Relaxed point defects in MgO2 (Pa-3)

Each is one defect in a periodic cell, named by the atoms that it adds and removes. Nearby atoms may have rearranged, and its site needn't be the most stable one. Unless it was free, the lattice is the bulk crystal's, which may come from another functional.

As in place of one O atom (AsMg32O63, charge -1), loosely relaxed in r2SCAN:
96
Lattice="9.6685 0 0 0 9.6685 0 0 0 9.6685" pbc="T T T"
Mg 9.628 4.81 0.123
O 2.839 9.166 0.32
O 9.17 1.969 0.397
O 2.923 4.429 0.391
O 7.658 4.365 0.426
O 4.419 6.806 0.409
O 9.239 6.817 0.403
O 7.683 9.215 0.43
O 3.367 1.827 1.17
O 1.122 3.406 1.87
O 1.968 6.836 1.919
O 6.84 6.845 1.946
O 5.25 9.276 1.93
O 6.829 1.92 1.962
O 5.327 4.432 1.976
O 0.419 9.198 1.952
Mg 2.546 9.32 2.335
As 2.295 2.312 2.37
Mg 7.315 4.915 2.431
Mg 9.602 7.14 2.417
Mg 4.922 7.27 2.371
Mg 7.222 9.614 2.428
Mg 9.265 2.395 2.497
Mg 5.014 2.476 2.534
Mg 2.541 5.025 2.48
O 9.235 5.227 2.704
O 9.187 0.366 2.816
O 4.541 5.37 2.831
O 4.445 0.376 2.933
O 7.468 2.878 2.925
O 2.919 7.51 2.863
O 7.662 7.699 2.85
O 3.273 3.283 3.295
O 1.887 1.102 3.473
O 6.811 0.408 4.415
O 0.378 2.928 4.413
O 1.979 5.339 4.435
O 6.801 5.272 4.425
O 0.435 7.67 4.36
O 5.27 7.689 4.401
O 5.367 2.827 4.543
Mg 9.616 4.914 4.667
Mg 4.833 4.828 4.831
Mg 7.249 7.269 4.833
Mg 0.16 9.653 4.787
Mg 7.267 2.368 4.923
Mg 2.439 7.326 4.905
Mg 4.679 9.612 4.917
Mg 2.494 2.549 5.052
O 9.279 1.941 5.239
O 4.438 1.975 5.342
O 7.694 4.403 5.26
O 4.433 6.797 5.266
O 9.229 6.852 5.263
O 2.733 9.227 5.25
O 7.737 9.24 5.252
O 2.83 4.552 5.373
O 1.915 1.962 6.843
O 6.837 1.95 6.841
O 0.406 4.418 6.802
O 5.267 4.419 6.806
O 1.949 6.835 6.838
O 6.823 6.82 6.815
O 0.412 9.244 6.804
O 5.281 9.219 6.849
Mg 2.427 9.592 7.144
Mg 9.61 2.431 7.216
Mg 7.264 4.839 7.237
Mg 9.649 7.245 7.245
Mg 7.261 9.645 7.233
Mg 4.904 2.43 7.331
Mg 2.366 4.921 7.272
Mg 4.838 7.239 7.26
O 2.862 2.92 7.504
O 4.377 0.426 7.662
O 9.216 0.435 7.672
O 7.691 2.859 7.659
O 4.402 5.261 7.695
O 9.236 5.262 7.72
O 2.857 7.645 7.698
O 7.686 7.682 7.681
O 1.967 0.401 9.167
O 6.817 0.406 9.233
O 0.346 2.836 9.177
O 6.841 5.269 9.221
O 0.435 7.68 9.208
O 5.261 7.719 9.233
Mg 2.375 2.521 9.321
O 5.203 2.698 9.258
O 1.931 5.238 9.282
Mg 4.814 0.124 9.628
Mg 7.125 2.421 9.593
Mg 4.907 4.674 9.619
Mg 2.428 7.208 9.61
Mg 7.241 7.254 9.642
Mg 9.65 9.652 9.64

As in place of one O atom (AsMg32O63, charge +1), loosely relaxed in r2SCAN:
96
Lattice="9.6685 0 0 0 9.6685 0 0 0 9.6685" pbc="T T T"
Mg 9.606 4.8 0.009
O 2.893 9.106 0.314
O 9.142 1.98 0.41
O 7.647 4.363 0.445
O 4.407 6.73 0.435
O 9.263 6.811 0.44
O 7.709 9.216 0.43
O 2.786 4.244 0.551
O 3.365 1.685 1.282
As 1.998 2.639 1.715
O 1.965 6.891 1.946
O 6.746 1.963 1.969
O 0.383 4.416 2.011
O 5.234 4.385 1.987
O 6.854 6.836 1.964
O 5.291 9.232 1.956
O 0.514 9.323 1.969
Mg 2.598 9.534 2.346
Mg 9.289 2.44 2.432
Mg 7.201 4.878 2.42
Mg 4.908 7.258 2.403
Mg 9.66 7.304 2.41
Mg 7.251 9.648 2.411
Mg 4.831 2.419 2.554
Mg 2.488 5.126 2.606
O 9.246 0.443 2.836
O 7.476 2.896 2.885
O 4.483 5.339 2.858
O 9.205 5.309 2.874
O 2.9 7.628 2.855
O 7.695 7.695 2.851
O 4.508 0.338 2.962
O 2.877 3.226 3.072
O 2.024 0.476 4.303
O 0.402 2.856 4.339
O 6.852 0.433 4.405
O 6.817 5.282 4.413
O 0.445 7.707 4.391
O 5.293 7.683 4.409
O 5.291 2.864 4.469
O 1.943 5.364 4.493
Mg 0.024 0.021 4.813
Mg 4.834 4.866 4.841
Mg 9.651 4.854 4.85
Mg 7.272 7.258 4.841
Mg 7.251 2.417 4.869
Mg 2.406 2.484 4.888
Mg 2.417 7.3 4.872
Mg 4.889 9.642 4.89
O 9.237 1.996 5.242
O 2.862 9.276 5.201
O 4.395 1.961 5.253
O 7.683 4.406 5.263
O 2.832 4.494 5.313
O 4.399 6.841 5.264
O 9.249 6.846 5.26
O 7.716 9.236 5.269
O 1.945 1.944 6.772
O 6.883 1.951 6.804
O 0.431 4.391 6.829
O 5.282 4.455 6.787
O 1.974 6.814 6.826
O 6.837 6.821 6.817
O 0.439 9.231 6.791
O 5.273 9.227 6.868
Mg 4.975 2.466 7.159
Mg 7.264 4.844 7.247
Mg 2.394 4.857 7.245
Mg 4.852 7.204 7.249
Mg 9.661 7.256 7.246
Mg 2.412 9.607 7.181
Mg 9.666 2.416 7.277
Mg 7.291 9.652 7.256
O 2.899 2.898 7.406
O 4.377 0.441 7.696
O 9.266 0.429 7.674
O 7.699 2.854 7.67
O 4.388 5.24 7.697
O 9.244 5.265 7.695
O 2.868 7.658 7.675
O 7.695 7.681 7.689
Mg 3.223 2.151 9.107
O 5.111 2.742 9.15
O 2.067 0.379 9.156
O 6.814 0.389 9.241
O 6.839 5.268 9.234
O 5.285 7.574 9.23
O 0.456 7.665 9.228
O 0.414 2.824 9.287
O 1.969 5.111 9.33
Mg 0.037 0.026 9.647
Mg 7.068 2.42 9.595
Mg 4.909 4.703 9.628
Mg 2.423 7.18 9.621
Mg 4.899 9.5 9.625
Mg 7.288 7.233 9.658

As in place of one O atom (AsMg32O63, atomic moments summing to 0.7 μB), loosely relaxed in r2SCAN:
96
Lattice="9.6685 0 0 0 9.6685 0 0 0 9.6685" pbc="T T T"
Mg 0.012 0.045 0
Mg 4.765 0.019 0.059
O 9.153 2.013 0.388
O 7.669 4.406 0.422
O 2.892 4.456 0.415
O 4.414 6.799 0.428
O 9.243 6.81 0.429
O 2.801 9.118 0.413
O 7.678 9.259 0.44
O 3.733 1.715 1.09
As 2.186 2.061 1.877
O 6.769 1.959 1.963
O 0.417 4.376 1.986
O 5.265 4.385 1.971
O 1.956 6.796 1.965
O 6.846 6.827 1.97
O 0.423 9.219 1.99
O 5.26 9.216 2.015
Mg 9.363 2.462 2.377
Mg 2.453 4.903 2.443
Mg 7.217 4.862 2.4
Mg 4.892 7.228 2.405
Mg 9.639 7.232 2.413
Mg 7.237 9.646 2.422
Mg 2.483 9.313 2.494
Mg 4.886 2.424 2.566
O 9.233 0.433 2.844
O 9.212 5.247 2.843
O 4.452 5.298 2.834
O 7.526 2.879 2.872
O 2.9 7.488 2.894
O 7.686 7.682 2.862
O 4.417 0.294 2.998
O 2.958 3.055 3.081
O 0.423 2.83 4.332
O 2.008 0.401 4.378
O 6.834 0.425 4.414
O 1.953 5.3 4.397
O 6.824 5.274 4.391
O 0.434 7.687 4.39
O 5.283 7.667 4.412
O 5.318 2.851 4.484
Mg 0.009 0.003 4.832
Mg 9.667 4.828 4.822
Mg 4.822 4.857 4.813
Mg 7.26 7.248 4.85
Mg 7.271 2.409 4.863
Mg 2.43 2.45 4.897
Mg 2.413 7.23 4.878
Mg 4.864 9.625 4.911
O 9.246 1.984 5.238
O 4.422 1.952 5.271
O 7.69 4.406 5.251
O 2.825 4.473 5.279
O 4.408 6.825 5.286
O 9.245 6.82 5.262
O 2.851 9.21 5.288
O 7.699 9.23 5.283
O 5.28 4.484 6.748
O 1.94 1.949 6.774
O 6.878 1.962 6.795
O 0.434 4.407 6.801
O 1.958 6.846 6.824
O 6.825 6.836 6.828
O 0.433 9.241 6.819
O 5.268 9.243 6.878
Mg 4.959 2.471 7.174
Mg 7.25 4.847 7.241
Mg 2.4 4.902 7.205
Mg 7.257 0.002 7.284
Mg 9.664 2.423 7.266
Mg 4.844 7.255 7.273
Mg 9.653 7.264 7.256
Mg 2.409 9.651 7.262
O 2.896 2.92 7.366
O 7.71 2.865 7.644
O 4.395 5.287 7.648
O 9.24 0.437 7.685
O 4.382 0.459 7.709
O 9.238 5.272 7.667
O 2.85 7.684 7.68
O 7.692 7.701 7.687
O 5.161 2.899 9.07
Mg 3.126 2.625 9.214
O 0.408 2.849 9.219
O 1.979 5.247 9.207
O 6.863 5.324 9.223
O 0.428 7.691 9.236
O 2.023 0.438 9.256
O 6.763 0.435 9.269
O 5.261 7.706 9.253
Mg 7.064 2.471 9.576
Mg 4.922 4.804 9.61
Mg 2.411 7.198 9.63
Mg 9.662 4.799 9.651
Mg 7.263 7.286 9.662
